Relaxed structures: Fdd2 Ag2O3(010) on P63/mmc MoTe2(0001)

3 cells of Ag2O3(010) on 5 of MoTe2(0001), with [001] along [11-20]; the film is strained by −2.1% and −2.3% in the plane and +2.2% along its normal. The learned potential PET-MAD placed the film on the substrate, for up to three pairs of terminations. DFT then relaxed up to 6 Å on each side of the interface, with the rest of the substrate held and the rest of the film rigid, and the same atoms of each slab alone.

The interface (42 Ag, 20 Mo, 63 O and 40 Te atoms), relaxed in r2SCAN+rVV10:
165
Lattice="3.5458 0 0 -1.7729 15.3538 0 0 0 64" pbc="T T F"
Te 1.768 1.024 7.562
Te -0.005 4.094 7.562
Te 1.768 7.165 7.562
Te -0.005 10.236 7.562
Te 1.768 13.307 7.562
Mo -0.007 2.048 9.352
Mo 1.766 5.119 9.352
Mo -0.007 8.189 9.352
Mo 1.766 11.26 9.352
Mo -0.007 14.331 9.352
Te 1.767 1.023 11.146
Te -0.006 4.094 11.146
Te 1.767 7.165 11.146
Te -0.006 10.236 11.146
Te 1.767 13.307 11.146
Te 0 2.047 14.624
Te 1.773 5.118 14.624
Te 0 8.189 14.624
Te 1.773 11.259 14.624
Te 0 14.33 14.624
Mo 1.773 1.024 16.419
Mo 0 4.094 16.419
Mo 1.773 7.165 16.419
Mo 0 10.236 16.419
Mo 1.773 13.307 16.419
Te 0 2.047 18.214
Te 1.773 5.118 18.214
Te 0 8.189 18.214
Te 1.773 11.259 18.214
Te 0 14.33 18.214
Te 1.773 1.024 21.743
Te 0 4.094 21.743
Te 1.773 7.165 21.743
Te 0 10.236 21.743
Te 1.773 13.307 21.743
Mo 0 2.047 23.539
Mo 1.773 5.118 23.539
Mo 0 8.189 23.539
Mo 1.773 11.259 23.539
Mo 0 14.33 23.539
Te 1.773 1.024 25.334
Te 0 4.094 25.334
Te 1.773 7.165 25.334
Te 0 10.236 25.334
Te 1.773 13.307 25.334
Te 1.778 5.151 28.765
Te 0.007 8.191 28.752
Te 1.81 11.303 28.819
Te 0.041 14.293 28.838
Te 0.028 2.032 28.868
Mo 1.81 0.931 30.64
Mo 0.006 4.186 30.579
Mo 1.775 7.196 30.567
Mo 0.036 10.198 30.555
Mo 1.817 13.345 30.677
Te 0.035 2.089 32.231
Te 1.819 11.19 32.318
Te 1.764 5.19 32.383
Te 0.009 8.196 32.402
Te 0.056 14.286 32.543
O 0.076 1.976 34.133
O 1.96 7.086 34.628
O 0.008 12.342 34.564
Ag 2.181 0.573 34.965
Ag 2.171 10.983 35.034
Ag 0.461 5.802 35.073
O 0.819 9.598 35.406
O 2.494 4.534 35.455
O -1.103 14.693 35.567
Ag 0.117 3.118 36.242
Ag 2.101 8.278 36.222
Ag 0.255 13.39 36.243
O 1.599 1.8 36.666
O -0.072 6.995 36.849
O 1.664 12.041 36.781
O 0.748 4.412 37.824
O -1.051 9.496 37.813
O 0.723 14.597 37.829
Ag 1.145 0.665 38.297
Ag -0.627 5.802 38.344
Ag 1.138 10.897 38.328
O -0.132 2.024 38.885
O 1.635 7.128 38.977
O -0.138 12.239 38.95
Ag 1.127 3.375 39.527
Ag -0.647 8.493 39.542
Ag 1.122 13.606 39.545
O 2.508 4.764 40.007
O 0.736 9.882 40.007
O -1.037 15 40.007
O 1.623 2.205 41.129
O -0.15 7.323 41.129
O 1.623 12.441 41.129
Ag 0.236 0.805 41.599
Ag 2.009 5.923 41.599
Ag 0.236 11.041 41.599
O 0.737 4.567 42.212
O -1.036 9.685 42.212
O 0.737 14.803 42.212
Ag 2.007 3.212 42.831
Ag 0.234 8.33 42.831
Ag -1.539 13.448 42.831
O -0.155 1.811 43.305
O 1.618 6.928 43.305
O -0.155 12.046 43.305
O 2.504 4.369 44.426
O 0.731 9.487 44.426
O -1.042 14.605 44.426
Ag 2.892 0.651 44.899
Ag 1.119 5.769 44.899
Ag -0.654 10.887 44.899
O 1.627 2.007 45.519
O -0.146 7.125 45.519
O 1.627 12.243 45.519
Ag 2.894 3.364 46.132
Ag 1.121 8.482 46.132
Ag -0.652 13.6 46.132
O 0.736 4.764 46.601
O -1.037 9.882 46.601
O 0.736 15 46.601
O -0.15 2.205 47.723
O 1.623 7.323 47.723
O -0.15 12.441 47.723
Ag 2.009 0.805 48.193
Ag 0.236 5.923 48.193
Ag 2.009 11.041 48.193
O 2.51 4.567 48.806
O 0.737 9.685 48.806
O -1.036 14.803 48.806
Ag 0.234 3.212 49.425
Ag 2.007 8.33 49.425
Ag 0.234 13.448 49.425
O 1.618 1.811 49.899
O -0.155 6.928 49.899
O 1.618 12.046 49.899
O 0.731 4.369 51.02
O -1.042 9.487 51.02
O 0.731 14.605 51.02
Ag 1.093 0.63 51.488
Ag 2.866 5.748 51.488
Ag 1.093 10.866 51.488
O -0.172 1.992 52.08
O 1.601 7.11 52.08
O -0.172 12.228 52.08
Ag 1.117 3.333 52.719
Ag -0.656 8.451 52.719
Ag 1.117 13.569 52.719
O 2.5 4.739 53.219
O 0.727 9.857 53.219
O -1.045 14.975 53.219
O 1.711 2.165 54.224
O -0.061 7.283 54.224
O 1.711 12.401 54.224
Ag 0.331 0.853 54.841
Ag 2.104 5.971 54.841
Ag 0.331 11.089 54.841
O 0.882 4.606 55.722
O -0.891 9.724 55.722
O 0.882 14.842 55.722
Ag 2.342 3.306 56.013
Ag 0.569 8.424 56.013
Ag -1.204 13.542 56.013
O 0.259 2.038 56.438
O 2.032 7.156 56.438
O 0.259 12.274 56.438

The strained slab of Fdd2 Ag2O3(010) alone (42 Ag and 63 O atoms), relaxed in r2SCAN+rVV10:
105
Lattice="3.5458 0 0 -1.7729 15.3538 0 0 0 35.84" pbc="T T F"
O 0.189 2.007 7.019
O 1.961 7.125 7.019
O 0.188 12.243 7.019
Ag 2.305 0.73 7.464
Ag 0.532 5.848 7.464
Ag -1.24 10.966 7.464
O 2.663 4.543 7.814
O 0.89 9.661 7.814
O -0.883 14.778 7.814
Ag 0.363 3.162 8.605
Ag 2.136 8.28 8.605
Ag 0.363 13.398 8.605
O 1.732 1.853 9.22
O -0.041 6.971 9.22
O 1.732 12.088 9.22
O 0.759 4.37 10.216
O -1.014 9.488 10.216
O 0.759 14.606 10.216
Ag 1.177 0.662 10.734
Ag -0.596 5.779 10.734
Ag 1.177 10.897 10.734
O -0.099 1.996 11.367
O 1.674 7.114 11.367
O -0.099 12.232 11.367
Ag 1.159 3.364 11.94
Ag -0.614 8.482 11.94
Ag 1.159 13.6 11.94
O 2.536 4.756 12.415
O 0.763 9.874 12.415
O -1.01 14.992 12.415
O 1.65 2.196 13.536
O -0.123 7.314 13.536
O 1.65 12.432 13.536
Ag 0.263 0.797 14.006
Ag 2.036 5.915 14.006
Ag 0.263 11.033 14.006
O 0.765 4.559 14.62
O -1.008 9.677 14.62
O 0.765 14.795 14.62
Ag 2.034 3.204 15.239
Ag 0.261 8.322 15.239
Ag -1.512 13.44 15.239
O -0.128 1.802 15.713
O 1.645 6.92 15.713
O -0.128 12.038 15.713
O 2.531 4.361 16.834
O 0.758 9.479 16.834
O -1.015 14.597 16.834
Ag 2.919 0.643 17.306
Ag 1.146 5.761 17.306
Ag -0.626 10.879 17.306
O 1.654 1.999 17.926
O -0.119 7.117 17.926
O 1.654 12.235 17.926
Ag 2.921 3.356 18.539
Ag 1.149 8.474 18.539
Ag -0.624 13.592 18.539
O 0.763 4.756 19.009
O -1.01 9.874 19.009
O 0.763 14.992 19.009
O -0.123 2.196 20.13
O 1.65 7.314 20.13
O -0.123 12.432 20.13
Ag 2.036 0.797 20.6
Ag 0.263 5.915 20.6
Ag 2.036 11.033 20.6
O 2.538 4.559 21.214
O 0.765 9.677 21.214
O -1.008 14.795 21.214
Ag 0.261 3.204 21.833
Ag 2.034 8.322 21.833
Ag 0.261 13.44 21.833
O 1.645 1.802 22.307
O -0.128 6.92 22.307
O 1.645 12.038 22.307
O 0.758 4.361 23.428
O -1.015 9.479 23.428
O 0.758 14.597 23.428
Ag 1.12 0.621 23.896
Ag -0.653 5.739 23.896
Ag 1.12 10.857 23.896
O -0.145 1.984 24.487
O 1.628 7.101 24.487
O -0.145 12.219 24.487
Ag 1.145 3.324 25.127
Ag -0.628 8.442 25.127
Ag 1.145 13.56 25.127
O 2.528 4.731 25.627
O 0.755 9.849 25.627
O -1.018 14.967 25.627
O 1.739 2.156 26.632
O -0.034 7.274 26.632
O 1.739 12.392 26.632
Ag 0.358 0.845 27.249
Ag 2.131 5.963 27.249
Ag 0.358 11.081 27.249
O 0.909 4.597 28.129
O -0.864 9.715 28.129
O 0.909 14.833 28.129
Ag 2.37 3.298 28.42
Ag 0.597 8.416 28.42
Ag -1.176 13.534 28.42
O 0.286 2.03 28.845
O 2.059 7.148 28.845
O 0.286 12.266 28.845
